Relaxed structures from a DFT study of one Sr atom on free-standing pristine monolayer 1H-MoSe2

They can include metastable forms and reference structures, such as a clean host or a free molecule. Learned potentials proposed many of the starting structures, and made any amorphous part.

A slab (Mo27Se54Sr), relaxed in r2SCAN+rVV10:
82
Lattice="14.8664 8.5831 0 -14.8664 8.5831 0 0 0 17" pbc="T T F"
Se 1.66 0.961 5.693
Se -3.309 3.81 5.688
Se 0.003 3.81 5.687
Se 3.311 3.817 5.68
Se 6.616 3.822 5.679
Se -11.568 6.685 5.689
Se -8.262 6.681 5.676
Se -4.959 6.674 5.675
Se -1.653 6.667 5.679
Se 1.653 6.675 5.675
Se 4.956 6.681 5.676
Se 8.262 6.685 5.688
Se 11.573 6.684 5.73
Se -9.908 9.545 5.68
Se -6.604 9.539 5.676
Se -3.301 9.532 5.68
Se -0.005 9.532 5.68
Se 3.299 9.538 5.676
Se 6.602 9.545 5.68
Se 9.901 9.544 5.693
Se 13.214 9.526 5.73
Se -4.948 12.4 5.689
Se -1.653 12.389 5.693
Se 1.642 12.399 5.688
Se 4.944 12.405 5.679
Se 8.25 12.4 5.68
Se -0.013 15.267 5.729
Mo 3.316 1.916 7.343
Mo -8.266 4.774 7.334
Mo -4.965 4.772 7.336
Mo -1.652 4.766 7.341
Mo 1.659 4.772 7.336
Mo 4.96 4.774 7.334
Mo 8.262 4.773 7.342
Mo -9.906 7.638 7.337
Mo -6.608 7.631 7.331
Mo -3.305 7.624 7.333
Mo -0.001 7.625 7.333
Mo 3.302 7.631 7.33
Mo 6.6 7.638 7.337
Mo -8.254 10.495 7.334
Mo -4.954 10.484 7.337
Mo -1.653 10.478 7.343
Mo 1.648 10.484 7.337
Mo 4.948 10.495 7.334
Mo 8.245 10.5 7.343
Mo 3.298 13.355 7.342
Mo 0.026 1.917 7.355
Mo 9.89 7.65 7.356
Mo 13.213 7.631 7.402
Mo -13.197 7.65 7.356
Mo 11.535 10.499 7.356
Mo -3.297 13.327 7.356
Mo -0.009 13.327 7.356
Se -1.653 1.011 9.016
Se 1.679 0.972 9.016
Se -6.62 3.826 8.994
Se -3.316 3.836 8.999
Se 0.01 3.836 9
Se 3.315 3.826 8.993
Se 6.609 3.818 8.991
Se 11.514 6.65 9.017
Se -11.542 6.678 8.999
Se -8.256 6.681 8.989
Se -4.962 6.679 8.989
Se -1.653 6.675 8.991
Se 1.656 6.68 8.989
Se 4.95 6.681 8.989
Se 8.235 6.678 9
Se -9.897 9.544 8.994
Se -6.607 9.533 8.989
Se -3.307 9.523 8.994
Se 0.001 9.523 8.994
Se 3.302 9.533 8.989
Se 6.591 9.544 8.994
Se 9.881 9.555 9.017
Se -4.967 12.38 9
Se -1.653 12.366 9.017
Se 1.662 12.38 9
Se 4.952 12.401 8.991
Se 0.047 15.233 9.017
Sr 13.214 7.632 11.325

A slab (Mo27Se54Sr), relaxed in r2SCAN+rVV10:
82
Lattice="14.8664 8.5831 0 -14.8664 8.5831 0 0 0 17" pbc="T T F"
Se -1.654 0.964 5.731
Se 1.653 0.962 5.727
Se -6.617 3.829 5.683
Se -3.313 3.828 5.687
Se -0.001 3.815 5.709
Se 3.309 3.83 5.688
Se 6.615 3.827 5.682
Se -11.574 6.692 5.708
Se -8.268 6.689 5.687
Se -4.96 6.688 5.679
Se -1.654 6.676 5.688
Se 1.652 6.675 5.686
Se 4.959 6.687 5.679
Se 8.266 6.69 5.688
Se 11.57 6.69 5.708
Se -9.904 9.549 5.689
Se -6.605 9.549 5.679
Se -3.304 9.541 5.679
Se 0 9.537 5.682
Se 3.302 9.542 5.678
Se 6.602 9.548 5.679
Se 9.902 9.552 5.687
Se -4.948 12.411 5.686
Se -1.656 12.399 5.687
Se 1.653 12.399 5.689
Se 4.947 12.412 5.686
Se 0.001 15.268 5.726
Mo -3.342 1.938 7.348
Mo 3.335 1.938 7.347
Mo -8.265 4.78 7.341
Mo -4.965 4.785 7.34
Mo 4.964 4.784 7.34
Mo 8.264 4.778 7.341
Mo -6.609 7.643 7.337
Mo -3.307 7.638 7.337
Mo 0.001 7.634 7.341
Mo 3.305 7.637 7.337
Mo 6.606 7.641 7.337
Mo -8.248 10.504 7.34
Mo -4.954 10.499 7.337
Mo -1.653 10.489 7.34
Mo 1.654 10.488 7.34
Mo 4.95 10.499 7.337
Mo 8.247 10.504 7.34
Mo -0.003 13.323 7.346
Mo 0.004 1.931 7.382
Mo -1.666 4.775 7.353
Mo 1.66 4.778 7.353
Mo -13.204 7.632 7.384
Mo -9.91 7.642 7.353
Mo 13.204 7.627 7.382
Mo 9.906 7.651 7.353
Mo -3.301 13.355 7.352
Mo 3.302 13.358 7.353
Se -1.698 0.989 9.012
Se 1.695 0.987 9.02
Se -6.619 3.83 8.996
Se -3.329 3.844 9.008
Se 3.324 3.845 9.007
Se 6.616 3.828 8.996
Se -0.001 3.851 9.022
Se -11.541 6.672 9.024
Se -8.253 6.685 8.998
Se -4.96 6.693 8.995
Se -1.658 6.691 8.997
Se 1.656 6.69 8.999
Se 4.959 6.691 8.994
Se 8.251 6.687 8.997
Se 11.538 6.672 9.022
Se -6.601 9.547 8.995
Se -3.307 9.539 8.994
Se 0 9.536 8.995
Se 3.305 9.539 8.995
Se 6.598 9.546 8.995
Se -9.884 9.555 9.005
Se 9.881 9.557 9.008
Se -4.958 12.4 8.999
Se -1.661 12.378 9.006
Se 1.658 12.379 9.004
Se 4.958 12.4 8.999
Se 0.001 15.218 9.02
Sr -0.015 0.019 11.322

A slab (Mo27Se54Sr), relaxed in r2SCAN+rVV10:
82
Lattice="14.8664 8.5831 0 -14.8664 8.5831 0 0 0 17" pbc="T T F"
Se -3.313 3.794 5.686
Se -0.001 3.793 5.726
Se 3.302 3.794 5.726
Se 1.651 6.64 5.706
Se -8.269 6.657 5.686
Se -4.964 6.658 5.68
Se -1.659 6.658 5.687
Se 4.961 6.658 5.687
Se 8.265 6.658 5.68
Se -13.216 9.512 5.73
Se -9.92 9.518 5.707
Se -6.616 9.52 5.684
Se -3.309 9.515 5.676
Se -0.001 9.505 5.685
Se 3.302 9.505 5.685
Se 6.61 9.515 5.676
Se 9.918 9.52 5.684
Se 13.222 9.519 5.707
Se -8.252 12.377 5.685
Se -4.953 12.378 5.677
Se -1.654 12.37 5.677
Se 1.65 12.365 5.68
Se 4.955 12.37 5.677
Se 8.254 12.378 5.677
Se -3.296 15.24 5.686
Se 0 15.226 5.685
Se 3.301 15.227 5.685
Mo -4.967 4.75 7.338
Mo -1.687 4.763 7.346
Mo 4.988 4.763 7.345
Mo -6.612 7.611 7.338
Mo -3.314 7.615 7.338
Mo 6.615 7.615 7.337
Mo 9.913 7.611 7.338
Mo -4.957 10.47 7.335
Mo -1.656 10.464 7.335
Mo 1.651 10.462 7.339
Mo 4.957 10.465 7.335
Mo 8.258 10.47 7.335
Mo -6.598 13.334 7.337
Mo -3.303 13.327 7.335
Mo -0.003 13.317 7.338
Mo 3.305 13.317 7.338
Mo 6.604 13.327 7.335
Mo 1.651 16.146 7.347
Mo -0.016 1.882 7.381
Mo 1.65 4.759 7.383
Mo -9.921 7.596 7.351
Mo -0.005 7.607 7.351
Mo 3.306 7.607 7.351
Mo -11.549 10.465 7.381
Mo -8.256 10.474 7.351
Mo 11.557 10.474 7.351
Mo -1.645 16.18 7.351
Se -3.334 3.799 9.004
Se -0.043 3.818 9.02
Se 3.346 3.819 9.019
Se -8.258 6.646 8.995
Se -4.965 6.659 8.993
Se -1.674 6.673 9.003
Se 1.651 6.679 9.023
Se 4.976 6.673 9.002
Se 8.266 6.659 8.993
Se -13.216 9.463 9.012
Se -9.889 9.5 9.021
Se -6.602 9.516 8.997
Se -3.309 9.519 8.993
Se -0.005 9.52 8.996
Se 3.307 9.52 8.996
Se 6.611 9.519 8.993
Se 9.903 9.516 8.997
Se 13.19 9.5 9.021
Se -8.231 12.383 9.004
Se -4.949 12.376 8.992
Se -1.658 12.368 8.992
Se 1.65 12.363 8.994
Se 4.959 12.367 8.992
Se 8.25 12.376 8.992
Se -3.307 15.229 8.995
Se -0.007 15.205 9.006
Se 3.308 15.205 9.006
Sr 1.655 2.824 11.324
